Relaxed structures from a DFT study of these cases:
- WCl5 adsorbed on bare Ru(0001)
- the reaction WCl5 → WCl3* + Cl* + Cl* (in which further bonds part too) on bare Ru(0001)

They can include metastable forms and reference structures, such as a clean host or a free molecule. Learned potentials proposed many of the starting structures, and made any amorphous part.

A slab (Cl5Ru64W, net moment 0.6 μB), relaxed in r2SCAN+rVV10 with the first 32 atoms held:
70
Lattice="10.788 0 0 -5.394 9.3427 0 0 0 25" pbc="T T F"
Ru 0 1.557 6
Ru 2.697 1.557 6
Ru 5.394 1.557 6
Ru 8.091 1.557 6
Ru -1.348 3.893 6
Ru 1.348 3.893 6
Ru 4.045 3.893 6
Ru 6.743 3.893 6
Ru -2.697 6.228 6
Ru 0 6.228 6
Ru 2.697 6.228 6
Ru 5.394 6.228 6
Ru -4.045 8.564 6
Ru -1.348 8.564 6
Ru 1.348 8.564 6
Ru 4.045 8.564 6
Ru 1.348 0.779 8.126
Ru 4.045 0.779 8.126
Ru 6.743 0.779 8.126
Ru 9.44 0.779 8.126
Ru 0 3.114 8.126
Ru 2.697 3.114 8.126
Ru 5.394 3.114 8.126
Ru 8.091 3.114 8.126
Ru -1.348 5.45 8.126
Ru 1.348 5.45 8.126
Ru 4.045 5.45 8.126
Ru 6.743 5.45 8.126
Ru -2.697 7.786 8.126
Ru 0 7.786 8.126
Ru 2.697 7.786 8.126
Ru 5.394 7.786 8.126
Ru -0.021 1.568 10.199
Ru -1.357 3.907 10.249
Ru -2.691 6.218 10.249
Ru -4.048 8.544 10.199
Ru 8.086 1.549 10.266
Ru 2.699 1.563 10.257
Ru 5.379 1.559 10.26
Ru 1.35 3.893 10.275
Ru 4.037 3.883 10.261
Ru 6.735 3.892 10.272
Ru 0.001 6.232 10.266
Ru 2.696 6.23 10.254
Ru 5.381 6.234 10.266
Ru -1.35 8.57 10.275
Ru 1.346 8.567 10.253
Ru 4.039 8.564 10.273
Ru 1.317 0.765 12.229
Ru 6.757 0.794 12.294
Ru 9.467 0.797 12.328
Ru -0.033 3.122 12.309
Ru 5.431 3.138 12.305
Ru 8.054 3.132 12.288
Ru 6.735 5.414 12.288
Ru -1.346 5.456 12.294
Ru 1.335 5.483 12.3
Ru 4.061 5.463 12.293
Ru -2.709 7.758 12.31
Ru 0.018 7.762 12.3
Ru 2.673 7.774 12.308
Ru 5.421 7.806 12.328
Ru 4.092 0.749 12.409
Ru 2.692 3.175 12.407
Cl -0.34 1.926 14.449
W 2.178 1.253 14.473
Cl -3.893 8.085 14.454
Cl 4.444 0.595 14.778
Cl 2.735 3.547 14.777
Cl 1.733 1.001 16.755

A slab (Cl5Ru64W, net moment 0.5 μB), relaxed in r2SCAN+rVV10 with the first 32 atoms held:
70
Lattice="10.788 0 0 -5.394 9.3427 0 0 0 25" pbc="T T F"
Ru 0 1.557 6
Ru 2.697 1.557 6
Ru 5.394 1.557 6
Ru 8.091 1.557 6
Ru -1.348 3.893 6
Ru 1.348 3.893 6
Ru 4.045 3.893 6
Ru 6.743 3.893 6
Ru -2.697 6.228 6
Ru 0 6.228 6
Ru 2.697 6.228 6
Ru 5.394 6.228 6
Ru -4.045 8.564 6
Ru -1.348 8.564 6
Ru 1.348 8.564 6
Ru 4.045 8.564 6
Ru 1.348 0.779 8.126
Ru 4.045 0.779 8.126
Ru 6.743 0.779 8.126
Ru 9.44 0.779 8.126
Ru 0 3.114 8.126
Ru 2.697 3.114 8.126
Ru 5.394 3.114 8.126
Ru 8.091 3.114 8.126
Ru -1.348 5.45 8.126
Ru 1.348 5.45 8.126
Ru 4.045 5.45 8.126
Ru 6.743 5.45 8.126
Ru -2.697 7.786 8.126
Ru 0 7.786 8.126
Ru 2.697 7.786 8.126
Ru 5.394 7.786 8.126
Ru 5.393 1.557 10.25
Ru 6.747 3.89 10.247
Ru -2.697 6.23 10.25
Ru 0.002 6.209 10.241
Ru -1.381 8.584 10.184
Ru 1.367 8.573 10.241
Ru -0.002 1.559 10.276
Ru 2.697 1.56 10.276
Ru 8.095 1.557 10.256
Ru -1.346 3.89 10.256
Ru 1.351 3.894 10.251
Ru 4.04 3.896 10.252
Ru 2.686 6.235 10.277
Ru 5.388 6.233 10.252
Ru -4.048 8.563 10.276
Ru 4.046 8.563 10.251
Ru -0.001 7.787 12.212
Ru 1.331 0.79 12.306
Ru 4.078 0.786 12.325
Ru 6.723 0.83 12.319
Ru 9.467 0.797 12.298
Ru -0.001 3.08 12.298
Ru 2.703 3.097 12.295
Ru 8.092 3.113 12.292
Ru 5.391 3.153 12.29
Ru -1.403 5.442 12.318
Ru 4.073 5.435 12.288
Ru 6.707 5.434 12.29
Ru -2.688 7.754 12.325
Ru 5.412 7.788 12.295
Ru 1.364 5.422 12.42
Ru 2.729 7.786 12.42
Cl 5.52 0.435 14.446
Cl -1.664 6.678 14.446
W 0.815 7.313 14.491
Cl 1.384 5.02 14.784
Cl 3.085 7.966 14.784
Cl 0.391 7.553 16.783

A slab (Cl5Ru64W, net moment 0.6 μB), relaxed in r2SCAN+rVV10 with the first 32 atoms held:
70
Lattice="10.788 0 0 -5.394 9.3427 0 0 0 25" pbc="T T F"
Ru 0 1.557 6
Ru 2.697 1.557 6
Ru 5.394 1.557 6
Ru 8.091 1.557 6
Ru -1.348 3.893 6
Ru 1.348 3.893 6
Ru 4.045 3.893 6
Ru 6.743 3.893 6
Ru -2.697 6.228 6
Ru 0 6.228 6
Ru 2.697 6.228 6
Ru 5.394 6.228 6
Ru -4.045 8.564 6
Ru -1.348 8.564 6
Ru 1.348 8.564 6
Ru 4.045 8.564 6
Ru 1.348 0.779 8.126
Ru 4.045 0.779 8.126
Ru 6.743 0.779 8.126
Ru 9.44 0.779 8.126
Ru 0 3.114 8.126
Ru 2.697 3.114 8.126
Ru 5.394 3.114 8.126
Ru 8.091 3.114 8.126
Ru -1.348 5.45 8.126
Ru 1.348 5.45 8.126
Ru 4.045 5.45 8.126
Ru 6.743 5.45 8.126
Ru -2.697 7.786 8.126
Ru 0 7.786 8.126
Ru 2.697 7.786 8.126
Ru 5.394 7.786 8.126
Ru 2.715 1.569 10.199
Ru 4.049 3.907 10.249
Ru 5.384 6.219 10.249
Ru -4.046 8.542 10.198
Ru 5.394 1.548 10.267
Ru -0.008 1.562 10.257
Ru 8.102 1.558 10.262
Ru -1.344 3.884 10.26
Ru 1.342 3.893 10.276
Ru 6.746 3.891 10.272
Ru -2.689 6.233 10.267
Ru -0.003 6.23 10.254
Ru 2.691 6.232 10.266
Ru -1.346 8.563 10.274
Ru 1.346 8.566 10.254
Ru 4.042 8.57 10.276
Ru 1.372 0.765 12.226
Ru 4.011 0.798 12.329
Ru 6.722 0.792 12.294
Ru 2.725 3.124 12.307
Ru 5.425 3.133 12.288
Ru 8.051 3.138 12.306
Ru 6.743 5.414 12.288
Ru -1.37 5.462 12.293
Ru 1.356 5.484 12.302
Ru 4.037 5.456 12.294
Ru -2.731 7.806 12.329
Ru 0.016 7.777 12.308
Ru 2.672 7.763 12.301
Ru 5.4 7.758 12.308
Ru 9.387 0.75 12.41
Ru -0.001 3.175 12.41
Cl -4.183 8.092 14.448
W 0.531 1.265 14.473
Cl 3.045 1.936 14.452
Cl 9.057 0.595 14.781
Cl -0.033 3.555 14.778
Cl 0.977 1.006 16.755

A slab (Cl5Ru64W, net moment 0.4 μB), relaxed in r2SCAN+rVV10 with the first 32 atoms held:
70
Lattice="10.788 0 0 -5.394 9.3427 0 0 0 25" pbc="T T F"
Ru 0 1.557 6
Ru 2.697 1.557 6
Ru 5.394 1.557 6
Ru 8.091 1.557 6
Ru -1.348 3.893 6
Ru 1.348 3.893 6
Ru 4.045 3.893 6
Ru 6.743 3.893 6
Ru -2.697 6.228 6
Ru 0 6.228 6
Ru 2.697 6.228 6
Ru 5.394 6.228 6
Ru -4.045 8.564 6
Ru -1.348 8.564 6
Ru 1.348 8.564 6
Ru 4.045 8.564 6
Ru 1.348 0.779 8.126
Ru 4.045 0.779 8.126
Ru 6.743 0.779 8.126
Ru 9.44 0.779 8.126
Ru 0 3.114 8.126
Ru 2.697 3.114 8.126
Ru 5.394 3.114 8.126
Ru 8.091 3.114 8.126
Ru -1.348 5.45 8.126
Ru 1.348 5.45 8.126
Ru 4.045 5.45 8.126
Ru 6.743 5.45 8.126
Ru -2.697 7.786 8.126
Ru 0 7.786 8.126
Ru 2.697 7.786 8.126
Ru 5.394 7.786 8.126
Ru 1.349 3.884 10.21
Ru 6.745 3.897 10.243
Ru -1.359 8.574 10.208
Ru 4.05 8.569 10.229
Ru -0.005 1.559 10.266
Ru 2.697 1.56 10.278
Ru 5.391 1.561 10.25
Ru 8.088 1.558 10.266
Ru -1.349 3.9 10.258
Ru 4.044 3.892 10.251
Ru -2.694 6.229 10.258
Ru -0.002 6.231 10.274
Ru 2.688 6.238 10.267
Ru 5.391 6.229 10.266
Ru -4.049 8.563 10.266
Ru 1.349 8.557 10.268
Ru 1.334 0.774 12.303
Ru 4.024 0.784 12.293
Ru 6.73 0.827 12.311
Ru 9.469 0.806 12.292
Ru -0.006 3.09 12.285
Ru 2.687 3.095 12.294
Ru 5.42 3.135 12.292
Ru 8.079 3.116 12.295
Ru -1.364 5.444 12.348
Ru 4.076 5.424 12.308
Ru 6.735 5.444 12.295
Ru -2.724 7.796 12.285
Ru 5.429 7.802 12.293
Ru 1.377 5.456 12.365
Ru 0.016 7.81 12.365
Ru 2.731 7.809 12.404
Cl 2.566 4.861 14.465
W 1.179 6.921 14.492
Cl 0.102 9.167 14.456
Cl -0.958 5.685 14.708
Cl 3.267 8.123 14.708
Cl 1.081 6.884 16.832

A slab (Cl5Ru64W, net moment 0.6 μB), relaxed in r2SCAN+rVV10 with the first 32 atoms held:
70
Lattice="10.788 0 0 -5.394 9.3427 0 0 0 25" pbc="T T F"
Ru 0 1.557 6
Ru 2.697 1.557 6
Ru 5.394 1.557 6
Ru 8.091 1.557 6
Ru -1.348 3.893 6
Ru 1.348 3.893 6
Ru 4.045 3.893 6
Ru 6.743 3.893 6
Ru -2.697 6.228 6
Ru 0 6.228 6
Ru 2.697 6.228 6
Ru 5.394 6.228 6
Ru -4.045 8.564 6
Ru -1.348 8.564 6
Ru 1.348 8.564 6
Ru 4.045 8.564 6
Ru 1.348 0.779 8.126
Ru 4.045 0.779 8.126
Ru 6.743 0.779 8.126
Ru 9.44 0.779 8.126
Ru 0 3.114 8.126
Ru 2.697 3.114 8.126
Ru 5.394 3.114 8.126
Ru 8.091 3.114 8.126
Ru -1.348 5.45 8.126
Ru 1.348 5.45 8.126
Ru 4.045 5.45 8.126
Ru 6.743 5.45 8.126
Ru -2.697 7.786 8.126
Ru 0 7.786 8.126
Ru 2.697 7.786 8.126
Ru 5.394 7.786 8.126
Ru -1.365 3.893 10.249
Ru 1.328 3.906 10.198
Ru 4.062 3.906 10.199
Ru 6.755 3.893 10.249
Ru 0.001 1.556 10.275
Ru 2.693 1.553 10.258
Ru 5.389 1.555 10.275
Ru 8.089 1.555 10.266
Ru -2.7 6.236 10.272
Ru 0.005 6.238 10.266
Ru 2.694 6.234 10.273
Ru 5.383 6.236 10.266
Ru -4.041 8.577 10.262
Ru -1.357 8.577 10.26
Ru 1.345 8.566 10.253
Ru 4.044 8.564 10.254
Ru 2.693 3.149 12.229
Ru 6.772 0.775 12.301
Ru 9.404 0.774 12.3
Ru -0.023 3.139 12.309
Ru 5.412 3.139 12.31
Ru 8.088 3.109 12.294
Ru 1.347 5.417 12.328
Ru 4.041 5.416 12.328
Ru -1.382 5.474 12.288
Ru 6.771 5.474 12.288
Ru -2.7 7.742 12.306
Ru -0.005 7.766 12.294
Ru 2.695 7.812 12.308
Ru 5.392 7.766 12.294
Ru 1.294 0.753 12.407
Ru 4.095 0.753 12.408
Cl 0.861 4.006 14.449
W 2.704 2.163 14.474
Cl 4.539 4.004 14.454
Cl 0.996 0.532 14.777
Cl 4.404 0.527 14.777
Cl 2.698 2.677 16.756

A slab (Cl5Ru64W, net moment 0.5 μB), relaxed in r2SCAN+rVV10 with the first 32 atoms held:
70
Lattice="10.788 0 0 -5.394 9.3427 0 0 0 25" pbc="T T F"
Ru 0 1.557 6
Ru 2.697 1.557 6
Ru 5.394 1.557 6
Ru 8.091 1.557 6
Ru -1.348 3.893 6
Ru 1.348 3.893 6
Ru 4.045 3.893 6
Ru 6.743 3.893 6
Ru -2.697 6.228 6
Ru 0 6.228 6
Ru 2.697 6.228 6
Ru 5.394 6.228 6
Ru -4.045 8.564 6
Ru -1.348 8.564 6
Ru 1.348 8.564 6
Ru 4.045 8.564 6
Ru 1.348 0.779 8.126
Ru 4.045 0.779 8.126
Ru 6.743 0.779 8.126
Ru 9.44 0.779 8.126
Ru 0 3.114 8.126
Ru 2.697 3.114 8.126
Ru 5.394 3.114 8.126
Ru 8.091 3.114 8.126
Ru -1.348 5.45 8.126
Ru 1.348 5.45 8.126
Ru 4.045 5.45 8.126
Ru 6.743 5.45 8.126
Ru -2.697 7.786 8.126
Ru 0 7.786 8.126
Ru 2.697 7.786 8.126
Ru 5.394 7.786 8.126
Ru 2.687 1.563 10.246
Ru 8.09 1.557 10.227
Ru 0 6.23 10.227
Ru -0.009 1.562 10.265
Ru 5.392 1.56 10.251
Ru -1.362 3.901 10.272
Ru 1.34 3.899 10.265
Ru 4.044 3.891 10.261
Ru 6.747 3.9 10.26
Ru -2.701 6.221 10.26
Ru 2.705 6.228 10.259
Ru 5.381 6.236 10.253
Ru -4.045 8.567 10.261
Ru -1.352 8.565 10.251
Ru 1.339 8.57 10.259
Ru 4.05 8.558 10.259
Ru 1.353 0.742 12.296
Ru 9.424 0.733 12.318
Ru 4.025 0.791 12.293
Ru 6.731 0.776 12.291
Ru 2.731 3.129 12.296
Ru 5.37 3.107 12.289
Ru 4.028 5.449 12.293
Ru 1.38 5.486 12.318
Ru 6.727 5.459 12.342
Ru -2.702 7.81 12.289
Ru -0.003 7.798 12.291
Ru 2.71 7.779 12.282
Ru 5.386 7.802 12.293
Ru 0.065 3.077 12.373
Ru 8.035 3.077 12.372
Ru -1.344 5.517 12.372
W -1.49 3.975 14.441
Cl -0.099 6.034 14.45
Cl 8.207 1.743 14.451
Cl 0.606 2.763 14.678
Cl 7.151 5.215 14.705
Cl -1.571 4.024 16.781
